Relaxed crystal structures

YbPt2Si2 (P4/nmm), relaxed in r2SCAN:
{"group": "P4/nmm", "origin": 2, "cell": {"a": 4.135, "c": 9.983}, "sites": [["Yb", "2c", 0.25, 0.25, 0.7456], ["Pt", "2a", 0.75, 0.25, 0], ["Pt", "2c", 0.25, 0.25, 0.3729], ["Si", "2b", 0.75, 0.25, 0.5], ["Si", "2c", 0.25, 0.25, 0.135]]}
